Relaxed point defects in Hg6SnAs2S2F6 (P3m1)

Each is one defect in a periodic cell, named by the atoms that it adds and removes. Nearby atoms may have rearranged, and its site needn't be the most stable one. Unless it was free, the lattice is the bulk crystal's, which may come from another functional.

One F vacancy (As6F17Hg18S6Sn3, charge -1), loosely relaxed in r2SCAN+rVV10:
50
Lattice="7.3731 0 -8.6579 -3.6866 6.3853 -8.6579 3.6866 6.3853 8.6579" pbc="T T T"
Sn 3.738 6.39 -15.108
F 3.749 4.765 -13.983
F 2.351 7.175 -13.94
Hg 0.035 6.346 -8.843
Hg 5.473 9.602 -8.7
Hg 5.423 3.341 -8.516
Hg 7.19 6.401 -8.548
F 2.158 5.503 -7.665
F 3.683 8.108 -7.747
S -0.017 8.521 -7.697
F 7.411 1.636 -7.569
F -2.252 5.596 -7.622
F 6.018 12.011 -7.609
S 7.345 8.585 -7.476
S 3.593 2.14 -7.435
F 4.867 5.684 -7.381
Sn 3.39 6.573 -6.206
As 3.803 10.614 -5.719
As 0.035 4.163 -5.646
As 7.402 4.26 -5.579
F -2.221 7.151 -5.291
F 5.214 7.236 -5.202
F 3.699 4.699 -5.133
Hg 1.98 9.351 -4.552
Hg 0.169 6.343 -4.441
Hg 1.902 3.17 -4.309
Hg 5.534 3.219 -4.281
Hg 5.579 9.537 -4.316
Hg -1.789 9.557 -4.313
Hg 3.714 12.699 -4.331
Hg -1.786 3.176 -4.237
Hg 7.347 6.382 -4.249
S 0.125 8.454 -3.174
S 3.714 2.056 -3.061
S 7.409 8.528 -2.996
As 7.416 4.35 -1.47
As 3.648 10.576 -1.501
As -0.172 4.344 -1.332
Hg 5.579 3.191 -0.178
Hg 1.76 3.235 -0.132
Hg 1.812 9.572 -0.098
Hg 7.365 6.427 -0.045
Hg 5.478 9.625 -0.042
F 5.071 5.564 1.019
F 2.278 5.551 1.063
F 3.649 7.964 1.062
Sn 3.689 6.345 2.199
F 3.758 4.722 3.33
F 5.094 7.146 3.336
F 2.314 7.137 3.378

One F vacancy (As6F17Hg18S6Sn3, atomic moments summing to 0.7 μB), loosely relaxed in r2SCAN+rVV10:
50
Lattice="7.3731 0 -8.6579 -3.6866 6.3853 -8.6579 3.6866 6.3853 8.6579" pbc="T T T"
Sn 3.734 6.392 -15.107
F 3.744 4.757 -13.996
F 2.349 7.171 -13.93
Hg 0 6.362 -8.849
Hg 5.5 9.605 -8.701
Hg 5.483 3.26 -8.626
Hg 7.284 6.389 -8.644
S -0.006 8.514 -7.671
F 7.412 1.648 -7.554
F -2.252 5.607 -7.622
F 3.642 8.072 -7.619
F 6.015 12.005 -7.607
S 3.642 2.148 -7.462
F 2.171 5.561 -7.547
F 4.938 5.633 -7.466
S 7.353 8.542 -7.494
Sn 3.535 6.483 -6.318
As 0.037 4.182 -5.652
As 3.787 10.605 -5.702
As 7.369 4.28 -5.59
F -2.229 7.153 -5.282
F 5.087 7.228 -5.206
F 3.641 4.821 -5.123
Hg 1.926 9.47 -4.457
Hg 0.103 6.35 -4.401
Hg 1.861 3.137 -4.295
Hg -1.794 3.18 -4.261
Hg 5.529 3.2 -4.284
Hg -1.826 9.571 -4.319
Hg 5.584 9.58 -4.286
Hg 3.714 12.706 -4.333
Hg 7.36 6.389 -4.241
S 0.085 8.474 -3.161
S 3.702 2.059 -3.07
S 7.408 8.534 -3.006
As 7.417 4.327 -1.456
As 3.666 10.579 -1.475
As -0.106 4.315 -1.4
Hg 5.547 3.212 -0.183
Hg 1.787 3.219 -0.137
Hg 1.826 9.574 -0.076
Hg 7.366 6.412 -0.04
Hg 5.492 9.596 -0.041
F 5.061 5.556 1.017
F 2.267 5.546 1.076
F 3.654 7.968 1.066
Sn 3.684 6.346 2.2
F 3.744 4.724 3.337
F 5.104 7.139 3.324
F 2.318 7.137 3.389

One F vacancy (As6F17Hg18S6Sn3, charge +1), loosely relaxed in r2SCAN+rVV10:
50
Lattice="7.3731 0 -8.6579 -3.6866 6.3853 -8.6579 3.6866 6.3853 8.6579" pbc="T T T"
Sn 3.688 6.385 -15.104
F 3.686 4.764 -13.972
F 2.287 7.185 -13.959
F 5.077 7.167 -13.923
Hg 5.598 3.131 -8.846
Hg -0.027 6.378 -8.762
Hg 5.528 9.584 -8.744
F 5.153 5.545 -7.667
F 7.39 1.625 -7.575
S 3.726 2.159 -7.586
F -2.274 5.585 -7.583
S 7.366 8.46 -7.579
F 5.99 11.964 -7.612
S 0.025 8.493 -7.526
F 2.228 5.666 -7.418
F 3.548 8.022 -7.38
Sn 3.819 6.309 -6.504
As 0.035 4.225 -5.658
As 7.328 4.285 -5.61
As 3.725 10.631 -5.627
F 4.871 7.229 -5.156
F 3.519 4.965 -5.136
Hg 0.023 6.388 -4.382
Hg 1.85 9.552 -4.364
Hg 1.807 3.137 -4.259
Hg -1.823 3.209 -4.32
Hg 5.516 3.179 -4.269
Hg 9.186 3.203 -4.314
Hg 7.382 6.399 -4.259
Hg 3.682 12.743 -4.284
Hg 5.555 9.631 -4.242
S 0.005 8.502 -3.117
S 3.677 2.097 -3.034
S 7.408 8.543 -3.04
As 0.083 4.215 -1.507
As 7.374 4.256 -1.44
As 3.675 10.638 -1.449
Hg 0.092 6.357 -0.181
Hg 1.863 3.178 -0.065
Hg 5.519 3.216 -0.099
Hg 7.376 6.374 -0.078
Hg 1.854 9.578 -0.067
Hg 5.52 9.567 -0.102
F 2.298 5.564 1.067
F 5.094 5.56 1.076
F 3.704 7.987 1.061
Sn 3.693 6.375 2.213
F 3.698 4.768 3.376
F 2.294 7.184 3.356
F 5.09 7.172 3.364

One F vacancy (As6F17Hg18S6Sn3, charge +1), relaxed in HSE06:
50
Lattice="7.3731 0 -8.6579 -3.6866 6.3853 -8.6579 3.6866 6.3853 8.6579" pbc="T T T"
Sn 3.685 6.392 -15.071
F 3.671 4.795 -13.913
F 2.288 7.204 -13.941
F 5.071 7.2 -13.928
Hg 5.552 3.21 -12.882
Hg 5.486 9.6 -12.879
Hg -0.026 6.369 -8.806
Hg 5.567 9.649 -8.754
Hg 5.494 3.19 -8.623
Hg 7.358 6.42 -8.601
F 2.582 5.528 -7.917
F 3.842 7.803 -7.875
S 0.001 8.518 -7.663
F 7.361 1.607 -7.574
S 3.624 2.082 -7.564
F 5.979 11.981 -7.556
F -2.292 5.591 -7.55
S 7.384 8.589 -7.529
Sn 3.577 6.438 -6.528
F 3.831 4.716 -5.69
F 5.212 7.048 -5.701
As 0.027 4.318 -5.483
As 7.331 4.287 -5.513
As 3.644 10.569 -5.547
F 2.25 7.186 -5.367
Hg 3.685 12.718 -4.272
Hg 1.836 3.188 -4.198
Hg 5.546 3.17 -4.185
Hg 7.393 6.376 -4.16
Hg 5.518 9.571 -4.236
Hg -0.069 6.39 -4.103
Hg 1.804 9.621 -4.149
S 3.681 2.077 -3.042
S 7.381 8.541 -3.02
S -0.061 8.557 -2.962
As 3.674 10.618 -1.453
As 7.405 4.265 -1.45
As -0.109 4.33 -1.305
Hg 1.789 3.23 -0.07
Hg 5.536 3.235 -0.142
Hg 7.371 6.357 -0.094
Hg 5.481 9.507 -0.128
Hg 1.863 9.602 -0.067
F 2.311 5.627 1.046
F 5.081 5.602 1.108
F 3.693 8.022 1.135
Sn 3.681 6.394 2.247
F 3.657 4.77 3.362
F 2.27 7.182 3.378
F 5.043 7.181 3.438

One F vacancy (As6F17Hg18S6Sn3, atomic moments summing to 0.7 μB), loosely relaxed in HSE06:
50
Lattice="7.3731 0 -8.6579 -3.6866 6.3853 -8.6579 3.6866 6.3853 8.6579" pbc="T T T"
Sn 3.693 6.419 -15.081
F 3.69 4.818 -13.935
F 2.309 7.222 -13.932
F 5.094 7.214 -13.948
Hg 5.546 3.219 -12.861
Hg 5.524 9.59 -12.873
Hg 0.005 6.366 -8.815
Hg 5.505 9.637 -8.711
Hg 5.456 3.266 -8.594
Hg 7.304 6.433 -8.596
F 2.323 5.524 -7.788
F 3.745 7.921 -7.826
S -0.024 8.522 -7.677
F 7.356 1.643 -7.57
F -2.302 5.615 -7.579
F 5.981 12.024 -7.568
S 3.593 2.13 -7.544
S 7.353 8.596 -7.514
Sn 3.809 6.283 -6.616
As 3.719 10.612 -5.607
As 0.02 4.243 -5.517
As 7.328 4.287 -5.451
F 2.389 7.12 -5.51
F 3.694 4.683 -5.36
F 5.155 7.208 -5.398
Hg 0.055 6.379 -4.261
Hg 1.889 9.53 -4.321
Hg 5.524 9.564 -4.262
Hg 3.682 12.718 -4.276
Hg 1.855 3.189 -4.229
Hg 5.51 3.198 -4.168
Hg 7.347 6.4 -4.151
S 0.042 8.512 -3.066
S 3.666 2.069 -3.02
S 7.37 8.558 -2.989
As 3.641 10.622 -1.474
As 7.381 4.289 -1.434
As -0.131 4.346 -1.305
Hg 1.783 3.233 -0.108
Hg 5.557 3.195 -0.114
Hg 7.355 6.394 -0.078
Hg 1.822 9.603 -0.093
Hg 5.459 9.565 -0.125
F 2.286 5.62 1.047
F 5.061 5.611 1.089
F 3.661 8.014 1.125
Sn 3.662 6.388 2.239
F 3.661 4.759 3.345
F 2.259 7.169 3.381
F 5.029 7.163 3.428

One F vacancy (As6F17Hg18S6Sn3, charge -1), loosely relaxed in HSE06:
50
Lattice="7.3731 0 -8.6579 -3.6866 6.3853 -8.6579 3.6866 6.3853 8.6579" pbc="T T T"
Sn 3.7 6.416 -15.107
F 3.708 4.801 -13.983
F 2.313 7.209 -13.957
F 5.101 7.193 -13.965
Hg 5.569 9.562 -12.883
Hg 5.565 3.214 -12.844
Hg 0.036 6.352 -8.801
Hg 5.445 9.604 -8.697
Hg 7.237 6.402 -8.6
Hg 5.44 3.365 -8.545
F 2.143 5.515 -7.651
F 3.665 8.105 -7.672
S -0.04 8.524 -7.69
F 7.361 1.647 -7.585
F -2.295 5.624 -7.615
F 6.003 12.028 -7.618
S 3.595 2.151 -7.53
S 7.339 8.582 -7.547
Sn 3.947 6.209 -6.637
As 0.016 4.179 -5.583
As 3.779 10.642 -5.635
F 2.468 7.08 -5.477
As 7.366 4.26 -5.448
F 5.159 7.245 -5.16
F 3.671 4.696 -5.096
Hg 0.159 6.345 -4.389
Hg 1.968 9.449 -4.432
Hg 1.872 3.202 -4.263
Hg 5.537 9.535 -4.263
Hg 5.496 3.229 -4.176
Hg 7.32 6.393 -4.165
Hg 3.686 12.712 -4.246
S 0.124 8.457 -3.15
S 3.663 2.073 -3.013
S 7.392 8.546 -2.972
As 3.641 10.616 -1.485
As 7.372 4.309 -1.442
As -0.135 4.33 -1.338
Hg 1.775 3.226 -0.143
Hg 5.568 3.175 -0.114
Hg 7.345 6.408 -0.067
Hg 1.812 9.599 -0.119
Hg 5.458 9.628 -0.079
F 5.039 5.583 1.041
F 2.263 5.587 1.051
F 3.64 7.968 1.055
Sn 3.659 6.37 2.208
F 3.687 4.756 3.334
F 2.276 7.165 3.362
F 5.054 7.155 3.352
